Relaxed surfaces of S14SiCu3B3Pt6 (P2221)

Miller indices refer to the conventional cell with roughly a = 4.9 Å, b = 36.5 Å, c = 5.0 Å. A slab's termination, or an adsorbate's site, needn't be the most stable one. Unless it was free, the lattice is the bulk crystal's, which may come from another functional.

A (111) slab (18 B, 18 Cu, 36 Pt, 84 S and 6 Si atoms), relaxed in PBEsol with the first 62 atoms held:
162
Lattice="6.9922 0 0 3.44 36.6371 0 0 0 24.6581" pbc="T T F"
B 2.608 8.141 10.442
Cu 6.104 8.063 10.434
S 0.997 9.222 10.501
S 4.219 9.214 10.589
B 7.824 28.496 10.637
Cu 4.328 28.574 10.644
S 9.379 29.662 10.59
S 4.327 12.227 10.821
S 7.881 12.225 10.846
S 6.269 29.632 10.905
Pt 2.608 13.74 10.978
Pt 6.104 13.712 10.976
S 4.365 15.231 11.118
S 7.844 15.23 11.124
B 4.328 32.997 11.068
Cu 7.824 33.053 11.074
S 5.879 34.145 11.196
S 9.769 34.148 11.16
S 6.147 2.343 11.443
S 4.357 18.235 11.408
S 7.851 18.235 11.41
Si 4.384 1.127 11.525
Pt 2.608 19.738 11.553
Pt 6.104 19.737 11.553
S 4.359 21.241 11.689
S 7.849 21.239 11.706
S 2.621 2.305 11.836
S 2.475 6.842 11.881
B 0.888 5.71 11.964
Cu 4.384 5.71 11.964
S 4.369 24.242 12.014
S 7.839 24.247 11.957
Pt 2.608 25.713 12.126
Pt 6.104 25.753 12.13
S 7.894 27.266 12.136
S 6.293 6.805 12.261
Pt 4.384 10.59 12.432
Pt 7.88 10.55 12.428
S 4.314 27.239 12.411
S 4.516 31.731 12.531
B 6.104 30.594 12.594
Cu 9.6 30.594 12.594
S 7.692 31.699 12.871
Pt 4.384 16.566 13.005
Pt 7.88 16.567 13.005
Si 9.6 35.177 13.033
S 4.359 36.387 13.146
S 7.849 36.387 13.152
S 1.084 4.437 13.435
B 2.664 3.306 13.49
Cu 6.16 3.251 13.485
Pt 4.384 22.563 13.58
Pt 7.88 22.591 13.583
S 4.244 4.406 13.759
Cu 2.664 7.73 13.914
B 6.16 7.808 13.921
S 4.549 8.888 13.981
S 7.771 8.88 14.068
B 4.384 28.162 14.117
Cu 7.88 28.24 14.124
S 5.939 29.329 14.069
S 7.88 11.893 14.3
S 5.776 29.863 6.807
S 9.308 34.24 7.039
S 7.875 12.537 7.446
S 9.763 30.143 7.447
S 4.308 12.518 7.468
Cu 7.727 29.208 7.514
S 6.307 34.426 7.635
S 2.822 2.65 7.702
Pt 2.596 14.031 7.702
S 4.374 15.471 7.695
S 7.81 15.487 7.684
B 4.378 29.169 7.716
Pt 6.091 13.956 7.772
B 7.992 33.519 7.915
Cu 4.229 33.577 7.856
S 7.833 18.578 7.984
S 4.341 18.625 8.075
S 5.873 7.176 8.213
S 6.278 2.869 8.31
Pt 2.59 20.035 8.289
Pt 6.086 20.04 8.282
S 4.335 21.531 8.286
S 7.835 21.466 8.351
S 4.281 24.625 8.506
Si 1.165 1.932 8.588
S 7.805 24.647 8.595
S 4.319 27.583 8.648
S 2.842 7.262 8.751
Pt 6.042 26.087 8.829
Cu 0.794 6.395 8.865
Pt 2.542 26.119 8.86
Cu 5.941 30.741 8.887
B 4.515 6.366 9.022
Pt 4.092 10.947 9.013
Pt 1.102 10.983 8.996
S 7.76 27.581 8.982
S 7.885 32.046 9.058
B 9.495 30.972 9.152
S 4.194 36.6 9.271
S 4.136 32.016 9.424
Pt 4.372 16.884 9.496
Pt 7.819 16.886 9.504
Si 6.028 35.485 9.494
S 4.332 0.082 9.656
Cu 2.581 3.444 9.815
B 6.105 3.671 10.012
S 4.479 4.74 9.969
Pt 4.342 22.933 10.081
Pt 7.826 22.911 10.078
S 0.712 4.745 10.311
S 4.381 11.786 14.441
Pt 2.634 13.343 14.428
S 2.812 29.291 14.372
Pt 6.128 13.351 14.515
S 4.388 14.819 14.539
S 7.888 14.851 14.546
B 7.829 32.683 14.57
Cu 4.249 32.464 14.745
S 9.396 33.83 14.685
S 4.429 17.974 14.848
S 6.207 33.738 14.771
S 2.708 2.02 14.915
S 7.918 17.946 14.861
Si 0.935 0.805 15.01
Pt 2.656 19.454 15.011
Pt 6.171 19.444 15.116
S 4.429 20.934 15.212
S 7.924 20.955 15.213
S 4.387 24.119 15.255
S 6.124 1.954 15.378
B 4.433 5.47 15.45
S 6.072 6.549 15.362
S 7.912 24.063 15.362
Pt 2.634 25.553 15.481
Cu 0.904 5.206 15.643
Pt 6.149 25.495 15.57
B 9.844 30.699 15.606
S 4.44 27.105 15.707
S 2.857 6.545 15.831
Cu 6.095 30.621 15.837
Pt 0.986 10.198 15.86
Pt 4.297 9.92 15.99
S 7.867 26.97 15.97
S 8.146 31.488 16.033
Pt 1.738 16.246 16.073
Pt 4.32 16.233 16.28
Si 6.408 35.057 16.435
B 6.388 3.428 16.508
Cu 2.695 3.363 16.662
Pt 8.706 22.468 16.68
S 4.181 31.246 16.675
S 4.587 36.158 16.706
Pt 4.333 22.521 16.828
S 4.732 4.304 16.933
B 3.057 8.118 16.945
Cu 6.419 8.059 16.959
S 0.772 3.955 17.526
S 1.425 8.764 17.602
S 7.866 35.194 17.72
S 4.513 8.661 17.914

A (111) slab (18 B, 18 Cu, 36 Pt, 84 S and 6 Si atoms), relaxed in PBEsol with the first 62 atoms held:
162
Lattice="6.9922 0 0 3.44 36.6371 0 0 0 24.6581" pbc="T T F"
B 2.608 8.141 10.442
Cu 6.104 8.063 10.434
S 0.997 9.222 10.501
S 4.219 9.214 10.589
B 7.824 28.496 10.637
Cu 4.328 28.574 10.644
S 9.379 29.662 10.59
S 4.327 12.227 10.821
S 7.881 12.225 10.846
S 6.269 29.632 10.905
Pt 2.608 13.74 10.978
Pt 6.104 13.712 10.976
S 4.365 15.231 11.118
S 7.844 15.23 11.124
B 4.328 32.997 11.068
Cu 7.824 33.053 11.074
S 5.879 34.145 11.196
S 9.769 34.148 11.16
S 6.147 2.343 11.443
S 4.357 18.235 11.408
S 7.851 18.235 11.41
Si 4.384 1.127 11.525
Pt 2.608 19.738 11.553
Pt 6.104 19.737 11.553
S 4.359 21.241 11.689
S 7.849 21.239 11.706
S 2.621 2.305 11.836
S 2.475 6.842 11.881
B 0.888 5.71 11.964
Cu 4.384 5.71 11.964
S 4.369 24.242 12.014
S 7.839 24.247 11.957
Pt 2.608 25.713 12.126
Pt 6.104 25.753 12.13
S 7.894 27.266 12.136
S 6.293 6.805 12.261
Pt 4.384 10.59 12.432
Pt 7.88 10.55 12.428
S 4.314 27.239 12.411
S 4.516 31.731 12.531
B 6.104 30.594 12.594
Cu 9.6 30.594 12.594
S 7.692 31.699 12.871
Pt 4.384 16.566 13.005
Pt 7.88 16.567 13.005
Si 9.6 35.177 13.033
S 4.359 36.387 13.146
S 7.849 36.387 13.152
S 1.084 4.437 13.435
B 2.664 3.306 13.49
Cu 6.16 3.251 13.485
Pt 4.384 22.563 13.58
Pt 7.88 22.591 13.583
S 4.244 4.406 13.759
Cu 2.664 7.73 13.914
B 6.16 7.808 13.921
S 4.549 8.888 13.981
S 7.771 8.88 14.068
B 4.384 28.162 14.117
Cu 7.88 28.24 14.124
S 5.939 29.329 14.069
S 7.88 11.893 14.3
S 5.775 29.873 6.803
S 9.308 34.239 7.039
S 7.876 12.519 7.434
S 9.764 30.15 7.444
S 4.309 12.499 7.456
Cu 7.726 29.216 7.513
S 6.307 34.425 7.635
S 2.823 2.647 7.702
Pt 2.598 14.012 7.709
S 4.375 15.446 7.724
S 7.811 15.46 7.706
B 4.379 29.175 7.711
Pt 6.092 13.937 7.775
B 7.991 33.52 7.915
Cu 4.23 33.576 7.855
S 7.833 18.604 8.028
S 4.341 18.624 8.066
S 5.873 7.175 8.213
S 6.277 2.868 8.309
Pt 2.59 20.044 8.326
Pt 6.086 20.05 8.312
S 4.335 21.527 8.309
S 7.835 21.499 8.32
S 4.282 24.633 8.513
Si 1.165 1.933 8.588
S 7.805 24.654 8.608
S 4.319 27.59 8.643
S 2.842 7.263 8.75
Pt 6.043 26.094 8.836
Cu 0.795 6.394 8.864
Pt 2.543 26.126 8.87
Cu 5.942 30.742 8.887
B 4.514 6.365 9.02
Pt 4.091 10.94 9.013
Pt 1.103 10.977 8.997
S 7.761 27.59 8.98
S 7.885 32.046 9.058
B 9.496 30.973 9.15
S 4.194 36.6 9.271
S 4.136 32.017 9.424
Pt 4.378 16.882 9.494
Pt 7.815 16.881 9.499
Si 6.028 35.486 9.494
S 4.332 0.08 9.656
Cu 2.58 3.444 9.814
B 6.104 3.671 10.012
S 4.478 4.739 9.969
Pt 4.344 22.942 10.084
Pt 7.824 22.917 10.082
S 0.711 4.744 10.311
S 4.358 11.795 14.432
Pt 2.625 13.356 14.405
S 2.813 29.291 14.37
Pt 6.119 13.35 14.509
S 4.385 14.822 14.536
S 7.875 14.852 14.543
B 7.828 32.683 14.57
Cu 4.249 32.465 14.745
S 9.396 33.83 14.686
S 4.423 17.974 14.844
S 6.207 33.739 14.766
S 2.708 2.02 14.915
S 7.916 17.946 14.861
Si 0.935 0.805 15.01
Pt 2.651 19.45 15.013
Pt 6.166 19.44 15.106
S 4.424 20.932 15.209
S 7.917 20.951 15.207
S 4.39 24.117 15.26
S 6.125 1.954 15.378
B 4.43 5.463 15.446
S 6.067 6.543 15.36
S 7.917 24.063 15.363
Pt 2.638 25.555 15.477
Pt 6.154 25.497 15.562
B 9.844 30.699 15.605
Cu 0.897 5.197 15.651
S 4.444 27.106 15.704
S 2.85 6.526 15.815
Cu 6.096 30.619 15.839
Pt 1.044 10.203 15.859
Pt 4.159 9.938 15.976
S 7.871 26.972 15.971
S 8.146 31.487 16.033
Pt 1.717 16.242 16.08
Pt 4.303 16.239 16.278
Si 6.404 35.049 16.439
B 6.389 3.428 16.51
Cu 2.694 3.359 16.664
Pt 8.704 22.456 16.678
S 4.181 31.246 16.672
S 4.59 36.158 16.708
Pt 4.322 22.515 16.832
S 4.732 4.301 16.933
B 3.048 8.094 16.93
Cu 6.414 7.98 17.019
S 0.772 3.946 17.534
S 1.409 8.735 17.582
S 7.857 35.167 17.732
S 4.502 8.659 17.878

A (130) slab (18 B, 18 Cu, 36 Pt, 84 S and 6 Si atoms), relaxed in PBEsol with the first 62 atoms held:
162
Lattice="4.9837 0 0 0 39.326 0 0 0 27.8339" pbc="T T F"
Cu 3.738 8.15 11.546
S 4.917 31.323 11.502
S 2.62 4.48 11.551
S 2.488 24.759 11.627
S 4.98 18.237 11.658
Cu 1.246 34.846 11.74
S 0.128 38.516 11.735
S 2.425 11.673 11.783
Pt 3.738 16.367 12.217
Pt 1.246 22.898 12.208
Pt 3.738 29.42 12.194
B 1.246 10.259 12.397
S 2.74 33.359 12.437
S 4.978 6.559 12.479
Cu 3.738 36.982 12.601
S 2.492 1.378 12.776
S 2.463 14.519 12.806
S 0 21.039 12.781
S 2.521 27.551 12.775
B 3.738 5.148 12.979
S 2.243 8.737 13.081
Cu 1.246 31.892 13.192
Pt 3.738 25.686 13.332
Pt 3.738 12.696 13.38
Pt 1.246 19.182 13.353
S 4.856 3.675 13.544
S 0.005 35.345 13.515
Si 1.246 39.116 13.462
B 1.246 7.232 13.82
S 0.067 10.851 13.821
S 2.496 17.326 13.917
S 0.004 23.835 13.917
S 2.559 30.31 14.013
B 3.738 33.929 14.014
S 2.497 5.816 14.319
S 2.364 37.486 14.29
Si 3.738 2.045 14.372
Pt 1.246 15.475 14.502
Pt 3.738 21.979 14.481
Pt 1.246 28.465 14.454
Cu 3.738 9.269 14.642
S 4.735 32.424 14.753
B 1.246 36.013 14.854
S 4.955 26.642 15.028
S 0 0.457 15.058
S 0.029 13.61 15.059
S 2.492 20.122 15.053
Cu 1.246 4.179 15.233
S 0.249 7.802 15.397
B 3.738 30.902 15.437
S 2.487 34.602 15.355
Pt 1.246 11.741 15.639
Pt 3.738 18.263 15.626
Pt 1.246 24.794 15.617
S 2.62 2.645 16.099
Cu 3.738 6.315 16.094
S 4.917 29.488 16.051
S 4.98 16.402 16.206
S 2.488 22.924 16.176
S 2.425 9.838 16.331
Cu 1.246 33.011 16.288
S 0.128 36.681 16.283
S 0.081 1.116 7.004
S 2.449 13.291 7.243
S 0.253 19.816 7.244
S 3.122 35.08 7.753
Cu 1.366 36.208 7.768
S 4.954 8.485 8.059
S 1.944 28.944 8.074
S 2.403 3.281 8.161
Pt 4.127 18.179 8.203
B 1.544 12.21 8.337
S 2.609 16.42 8.264
S 0.412 23.11 8.276
Cu 3.932 39.093 8.282
S 2.259 10.5 8.407
Pt 1.832 24.936 8.615
Si 1.065 1.657 8.723
Pt 3.648 14.499 8.846
Pt 1.298 21.072 8.757
Pt 3.816 29.949 8.85
Cu 1.568 33.87 8.85
S 4.777 5.555 8.919
Pt 3.202 27.225 8.908
B 4.005 7.248 9.013
S 4.937 37.213 8.958
B 1.245 9.148 9.289
S 0.025 12.654 9.336
S 2.496 19.165 9.418
S 4.891 25.756 9.371
S 2.721 31.986 9.364
B 3.719 35.746 9.436
S 2.261 0.052 9.645
Si 3.662 3.867 9.768
S 2.407 7.612 9.804
Pt 1.223 17.309 9.9
Pt 3.895 23.819 9.941
Pt 1.201 30.266 9.916
Cu 3.686 11.043 10.069
S 4.795 34.205 10.159
B 1.252 37.878 10.282
S 4.807 28.477 10.441
S 4.979 2.365 10.463
S 4.976 15.421 10.488
S 2.558 21.97 10.513
Cu 1.196 5.957 10.666
S 2.494 36.45 10.802
S 0.253 9.659 10.878
B 3.755 32.714 10.868
Pt 1.187 26.683 11.035
Pt 1.198 13.566 11.136
Pt 3.698 20.085 11.127
Pt 1.206 21.076 16.707
Pt 3.69 27.595 16.698
Pt 3.679 14.478 16.799
S 0.002 4.711 17.032
B 1.263 8.447 16.966
S 2.745 31.502 16.956
Cu 3.687 35.204 17.168
S 0.067 19.191 17.321
S 2.484 25.74 17.346
S 2.315 12.684 17.393
S 2.487 38.796 17.371
B 3.744 3.283 17.551
S 2.303 6.956 17.675
Cu 1.194 30.117 17.765
Pt 3.693 10.895 17.918
Pt 1.403 17.342 17.893
Pt 3.715 23.852 17.934
S 4.899 33.549 18.03
Si 1.17 37.294 18.065
S 4.753 1.783 18.189
B 1.227 5.414 18.398
S 0.004 21.996 18.416
S 0.229 9.175 18.469
S 2.399 15.405 18.462
S 2.517 28.507 18.498
B 3.737 32.013 18.544
B 1.514 33.913 18.821
S 2.446 3.948 18.876
Pt 0.71 13.936 18.926
S 2.285 35.606 18.915
Cu 4.06 7.291 18.984
Pt 1.324 11.212 18.984
Pt 1.156 26.662 18.988
Si 3.556 0.178 19.111
Pt 3.79 20.089 19.077
Pt 4.323 16.225 19.219
S 4.75 30.661 19.427
B 4.036 28.951 19.496
Cu 1.44 2.068 19.552
S 2.904 18.051 19.558
Pt 1.636 22.982 19.631
S 0.117 24.741 19.57
S 4.895 37.88 19.673
S 4.436 12.217 19.76
S 2.462 32.676 19.775
Cu 3.858 4.953 20.066
S 0.63 6.081 20.081
S 2.745 21.344 20.59
S 4.941 27.87 20.591
S 2.572 0.719 20.83

A (111) slab (18 B, 18 Cu, 36 Pt, 84 S and 6 Si atoms), relaxed in PBEsol with the first 61 atoms held:
162
Lattice="6.9922 0 0 3.44 36.6371 0 0 0 24.4475" pbc="T T F"
S 4.292 15.564 10.306
S 7.805 15.565 10.3
S 6.217 34.482 10.342
S 9.319 34.478 10.378
S 2.595 2.676 10.625
S 4.299 18.569 10.592
S 7.797 18.569 10.59
Si 0.832 1.46 10.707
Pt 2.552 20.07 10.735
Pt 6.048 20.071 10.735
S 4.297 21.572 10.887
S 7.799 21.574 10.87
S 6.061 2.638 11.018
Cu 0.832 6.044 11.146
B 4.328 6.043 11.146
S 5.915 7.175 11.063
S 4.287 24.581 11.138
S 7.809 24.575 11.195
Pt 6.048 26.047 11.308
Pt 2.552 26.087 11.311
S 4.342 27.599 11.318
S 2.741 7.139 11.443
Pt 4.328 10.884 11.61
Pt 7.824 10.924 11.614
S 7.754 27.573 11.592
S 7.956 32.065 11.713
Cu 6.048 30.927 11.775
B 9.544 30.928 11.775
S 4.14 32.032 12.053
Pt 4.328 16.901 12.187
Pt 7.824 16.899 12.187
Si 6.048 35.511 12.215
S 0.857 0.083 12.334
S 4.359 0.084 12.327
S 4.524 4.771 12.616
Cu 2.608 3.584 12.666
B 6.104 3.64 12.672
Pt 4.328 22.925 12.764
Pt 7.824 22.897 12.761
S 0.692 4.74 12.941
B 2.608 8.141 13.103
Cu 6.104 8.063 13.096
S 0.997 9.222 13.162
S 4.219 9.214 13.25
B 7.824 28.496 13.298
Cu 4.328 28.574 13.306
S 9.379 29.662 13.251
S 4.327 12.227 13.482
S 7.881 12.225 13.507
Pt 2.608 13.74 13.64
Pt 6.104 13.712 13.637
S 6.269 29.632 13.566
B 4.328 32.997 13.73
Cu 7.824 33.053 13.735
S 4.365 15.231 13.779
S 7.844 15.23 13.786
S 9.769 34.148 13.822
S 5.879 34.145 13.858
S 6.147 2.343 14.105
S 4.357 18.235 14.069
S 7.851 18.235 14.072
S 6.236 2.981 6.875
S 2.317 7.393 7.248
S 4.256 18.899 7.246
S 7.771 18.905 7.241
S 2.702 3.234 7.477
Pt 2.513 20.379 7.517
Pt 6.016 20.36 7.537
S 4.27 21.841 7.474
S 7.751 21.883 7.46
S 7.715 28.006 7.514
Si 4.572 2.296 7.775
S 7.705 25.041 7.756
S 6.281 7.578 7.915
Cu 4.24 6.674 7.986
S 4.487 32.348 7.977
Pt 5.993 26.582 8.079
Pt 9.413 26.577 8.097
S 4.182 28.164 8.089
B 0.961 6.671 8.172
S 4.208 25.241 8.206
Pt 7.884 11.117 8.321
S 4.148 0.352 8.51
Pt 5.35 11.406 8.627
Cu 9.562 31.57 8.649
S 7.519 32.456 8.569
Si 9.419 35.852 8.694
S 0.739 0.424 8.827
Pt 4.223 17.292 8.773
Pt 7.851 17.298 8.769
B 5.846 31.567 8.844
Cu 6.01 3.774 8.996
B 2.54 4.004 9.196
S 0.913 5.069 9.15
Pt 4.254 23.26 9.237
Pt 7.77 23.293 9.272
Cu 2.535 8.243 9.378
S 4.145 5.076 9.493
B 6.01 8.436 9.622
S 4.445 9.581 9.599
Cu 7.813 28.614 9.616
S 7.677 9.441 9.844
B 4.275 28.879 9.828
S 5.908 29.954 9.794
S 4.29 12.601 10.143
S 7.795 12.596 10.064
S 9.681 29.942 10.113
Cu 4.292 33.248 10.078
Pt 2.543 14.05 10.246
Pt 6.036 14.066 10.227
B 7.784 33.345 10.254
Pt 6.095 19.739 14.146
Si 4.412 1.076 14.238
Pt 2.605 19.747 14.192
S 4.356 21.221 14.305
S 7.852 21.2 14.316
S 2.594 2.252 14.544
S 2.482 6.832 14.508
S 7.84 24.339 14.538
B 0.862 5.752 14.612
S 4.379 24.291 14.63
Pt 6.106 25.816 14.716
Cu 4.27 5.444 14.832
Pt 2.596 25.758 14.776
S 7.885 27.303 14.796
S 6.213 6.746 14.917
Pt 4.324 10.594 15.128
Pt 7.932 10.572 15.125
S 4.321 27.246 15.101
B 6.139 30.654 15.227
S 4.54 31.825 15.241
Cu 9.723 30.421 15.429
S 7.735 31.667 15.487
Pt 4.39 16.513 15.601
Pt 7.846 16.517 15.603
B 2.829 3.725 15.678
Pt 5.215 22.606 15.829
Cu 6.117 3.663 15.865
Si 9.712 34.976 15.856
S 8.049 36.431 15.91
Pt 7.798 22.669 16.047
S 1.167 4.607 16.105
B 6.285 8.181 16.096
Cu 2.722 8.29 16.146
B 4.279 28.641 16.334
Cu 7.951 28.649 16.506
S 4.535 35.613 16.576
S 4.188 4.234 16.734
S 4.718 8.891 16.741
S 5.897 29.513 16.747
S 7.76 8.933 16.846
Cu 5.068 33.479 16.828
S 4.375 11.992 16.918
S 7.874 11.988 16.908
Pt 2.628 13.48 16.851
Pt 6.124 13.472 16.867
B 7.573 32.67 17.067
S 4.38 14.938 17.156
S 7.867 14.938 17.152
S 2.894 29.183 17.34
S 9.05 33.684 17.46
S 6.319 32.463 18.285

A (121) slab (18 B, 18 Cu, 36 Pt, 84 S and 6 Si atoms), relaxed in PBEsol with the first 63 atoms held:
162
Lattice="6.9922 0 0 -0.1121 37.1341 0 0 0 24.5237" pbc="T T F"
S 6.181 7.93 10.321
Si 5.936 36.763 10.315
S 0.807 0.823 10.541
S 4.297 0.822 10.547
S 0.747 19.389 10.545
S 4.245 19.39 10.543
B 0.72 29.678 10.737
Pt 0.776 11.643 10.839
Pt 4.272 11.682 10.846
Pt 2.496 20.872 10.828
Pt 5.992 20.871 10.828
Cu 4.216 29.754 10.751
S 2.275 30.843 10.799
S 0.745 22.352 11.121
S 4.247 22.356 11.104
S 6.157 30.783 11.11
B 2.552 4.331 11.217
Cu 6.048 4.277 11.206
S 0.972 5.463 11.268
S 4.132 5.401 11.588
B 4.216 34.119 11.588
Cu 0.72 34.174 11.599
S 0.735 25.324 11.653
S 4.257 25.313 11.709
S 5.767 35.249 11.823
S 2.665 35.256 11.788
Pt 0.776 17.579 11.977
Pt 4.272 17.578 11.977
Pt 2.496 26.768 11.959
Pt 5.992 26.807 11.966
Cu 2.552 8.696 12.054
B 6.048 8.773 12.068
S 0.79 28.312 12.114
S 4.437 9.843 12.229
S 0.667 9.826 12.315
S 4.202 28.261 12.385
Si 0.832 1.687 12.49
S 2.595 2.906 12.522
S 0.775 12.805 12.829
S 6.061 2.831 12.91
S 4.329 12.8 12.853
Cu 2.496 31.583 12.882
B 5.992 31.583 12.882
S 4.404 32.721 12.926
Pt 2.552 14.269 13.122
Pt 6.048 14.297 13.127
Pt 0.776 23.523 13.116
Pt 4.272 23.496 13.111
S 0.588 32.657 13.261
Cu 0.832 6.209 13.356
B 4.328 6.209 13.356
S 5.915 7.344 13.38
S 0.812 15.768 13.406
S 4.292 15.767 13.412
Si 2.496 36.105 13.748
S 2.741 7.272 13.754
S 0.857 0.164 13.981
S 4.359 0.165 13.974
S 0.805 18.732 13.976
S 4.299 18.731 13.978
B 4.272 29.02 14.17
Cu 0.776 29.096 14.185
S 5.827 30.185 14.232
S 5.657 31.37 7.06
S 0.746 20.007 7.235
S 4.215 20.014 7.234
S 4.506 5.978 7.461
Pt 2.48 21.459 7.632
Pt 5.975 21.431 7.657
S 0.721 22.923 7.737
S 4.237 22.935 7.738
Cu 0.62 30.663 7.701
S 2.653 31.6 7.716
S 3.979 9.434 7.774
S 2.192 35.794 7.761
B 4.256 30.599 7.899
Pt 1.922 12.453 8.015
Cu 2.58 5.213 8.167
S 0.538 6.215 8.174
Pt 4.343 11.585 8.193
S 4.167 26 8.246
S 0.696 26.008 8.331
S 6.168 35.904 8.338
B 5.881 5.241 8.352
B 0.864 34.973 8.529
Cu 4.101 35.029 8.481
Pt 0.836 18.277 8.617
Pt 4.16 18.281 8.613
S 1.052 10.509 8.69
Pt 5.927 27.427 8.712
Pt 2.426 27.452 8.749
S 4.201 28.933 8.683
B 2.477 9.314 8.801
Si 4.307 2.329 8.983
S 0.654 28.903 9.008
S 6.139 3.551 9.073
Cu 5.946 9.849 9.189
Cu 5.824 32.075 9.204
S 2.541 3.461 9.495
S 0.712 13.502 9.531
S 4.289 13.473 9.46
B 2.386 32.288 9.485
S 0.769 33.367 9.488
Cu 4.408 6.621 9.632
Pt 0.712 24.156 9.657
Pt 4.238 24.181 9.657
Pt 2.488 14.907 9.777
Pt 5.982 14.954 9.782
B 0.801 6.873 9.94
S 2.454 7.876 9.944
S 4.02 33.296 9.852
S 0.769 16.418 9.988
S 4.222 16.42 9.972
Pt 2.543 20.234 14.225
Pt 0.819 11.005 14.299
Pt 4.35 10.96 14.305
Pt 6.047 20.239 14.282
S 0.813 21.706 14.533
S 4.3 21.685 14.533
S 2.703 30.114 14.524
Cu 2.658 3.445 14.731
B 6.075 3.661 14.682
S 4.479 4.796 14.673
S 0.716 4.697 14.983
S 0.825 24.781 15.045
S 4.296 24.848 14.95
B 0.711 33.493 15.048
Cu 4.139 33.258 15.213
Pt 0.834 16.87 15.338
Pt 4.313 16.873 15.341
Pt 2.54 26.258 15.298
S 6.094 34.528 15.304
S 2.284 34.606 15.269
Pt 6.054 26.201 15.367
B 2.639 8.179 15.48
Cu 6.151 7.91 15.64
S 4.341 27.797 15.643
S 1.032 9.176 15.67
S 4.234 9.165 15.827
Si 4.305 1.12 15.924
S 0.782 27.635 15.883
B 2.737 31.415 15.882
S 6.039 2.402 16.073
Pt 1.65 23.028 16.134
Cu 5.996 31.303 16.117
S 0.846 12.216 16.223
S 4.328 12.207 16.209
B 0.684 6.018 16.315
Pt 2.586 13.701 16.299
Pt 6.081 13.697 16.277
Pt 4.257 23.064 16.331
S 2.538 2.049 16.432
S 1.045 32.148 16.383
Cu 4.377 5.959 16.542
S 0.835 15.131 16.71
S 4.336 15.131 16.708
S 2.346 6.804 16.833
S 4.075 31.837 16.992
Si 6.232 35.577 17.184
S 6.312 6.445 17.398
S 4.529 36.777 17.501
S 0.608 35.228 18.528
